Relaxed crystal structures

ZnBr2 (R-3m), relaxed in r2SCAN:
{"group": "R-3m", "cell": {"a": 3.755, "c": 19.515}, "sites": [["Zn", "3a", 0, 0, 0], ["Br", "6c", 0, 0, 0.2579]]}

HgZn2Cl6 (C2/m), relaxed in r2SCAN+rVV10:
{"group": "C2/m", "cell": {"a": 6.162, "b": 11.321, "c": 5.955, "beta": 97.94}, "sites": [["Hg", "2a", 0, 0, 0], ["Zn", "4h", 0, 0.3088, 0.5], ["Cl", "4i", 0.3254, 0, 0.2643], ["Cl", "8j", 0.775, 0.1758, 0.2647]]}

HgZn2Br6 (C2/m), relaxed in r2SCAN+rVV10:
{"group": "C2/m", "cell": {"a": 6.48, "b": 12.921, "c": 6.874, "beta": 89.04}, "sites": [["Hg", "2a", 0, 0, 0], ["Zn", "4h", 0, 0.2427, 0.5], ["Br", "4i", 0.2753, 0, 0.2332], ["Br", "8j", 0.7476, 0.1626, 0.2937]]}

HgZn2Cl6 (P1), relaxed in r2SCAN+rVV10:
{"group": "P1", "cell": {"a": 3.717, "b": 7.281, "c": 9.006, "alpha": 78.34, "beta": 84.23, "gamma": 92.46}, "sites": [["Hg", "1a", 0, 0, 0], ["Zn", "1a", 0.7239, 0.1347, 0.4893], ["Zn", "1a", 0.6992, 0.6155, 0.5126], ["Cl", "1a", 0.3827, 0.25, 0.0245], ["Cl", "1a", 0.6086, 0.7533, -0.0254], ["Cl", "1a", 0.7308, 0.9062, 0.3516], ["Cl", "1a", 0.7641, 0.4243, 0.3416], ["Cl", "1a", 0.1814, 0.0914, 0.6419], ["Cl", "1a", 0.1601, 0.5812, 0.6617]]}

HgZn2Cl6 (C2/m), relaxed in r2SCAN+rVV10:
{"group": "C2/m", "cell": {"a": 6.124, "b": 11.2, "c": 6.372, "beta": 100.54}, "sites": [["Hg", "2a", 0, 0, 0], ["Zn", "4h", 0, 0.1827, 0.5], ["Cl", "4i", 0.7836, 0, 0.2748], ["Cl", "8j", 0.2602, 0.1741, 0.2783]]}

HgZn2Cl6 (C222), relaxed in r2SCAN+rVV10:
{"group": "C222", "cell": {"a": 5.267, "b": 16.184, "c": 5.371}, "sites": [["Hg", "2a", 0, 0, 0], ["Zn", "4h", 0, 0.1715, 0.5], ["Cl", "4k", 0.25, 0.25, 0.248], ["Cl", "8l", 0.2327, 0.4074, 0.7314]]}
